Crystal record: MoRh8 (I4/mmm)

This crystal was modelled from MoPd8 (I4/mmm; itself a constructed crystal) by replacing Pd by Rh.

Method
We optimised the atoms and lattice with plane-wave r2SCAN in our DFT code, keeping the symmetry. We then ran the hybrid HSE06 (our DFT code) on the result. For comparison we relaxed it with the machine-learned potential MACE-MPA-0.

Computing times, on virtual CPUs of a shared AMD EPYC server
Method | k-points | One run
r2SCAN (our DFT code) | 9×9×9 | 74 s on 1 CPU
r2SCAN (GPAW) | 9×9×9 | not given
r2SCAN-L (VASP) | 9×9×9 | not given
HSE06 (our DFT code) | 9×9×9 | 42 s on 16 CPUs
MACE-MPA-0 | n/a | under 1 s on 1 CPU
One run is the wall time to compute the 9-atom cell from scratch, at fixed geometry with those k-points, plus any analysis of its bands, orbitals and charges, which differs between methods.

HSE06 tends to make a metal's bands too wide and its moments too large, so a GGA is often nearer to measurement. The density of states is a broadened average over interpolated bands, and can be 20% or more from the value at the Fermi level itself.

Structure
Tetragonal, I4/mmm (No. 139), with a = 8.094 Å, c = 3.812 Å
Mo 2a (0, 0, 0)
Rh 8h (0.337, 0.337, 0), 8i (0, 0.331, 0)

Stability
At 0 K, MACE-MPA-0 finds no imaginary vibration in a supercell of 72 atoms.

Properties
Formation energy (eV/atom): r2SCAN gives −0.137, MACE-MPA-0 gives −0.114
Volume per atom (Å³): r2SCAN gives 13.87, MACE-MPA-0 gives 14.37
Bulk modulus (GPa): MACE-MPA-0 gives 276
Density of states within 0.4 eV of E_F (states/eV per atom): r2SCAN gives 0.97, HSE06 gives 0.66

It has no band gap in r2SCAN, and the states at the Fermi level are mainly Rh d. It has none in HSE06 either.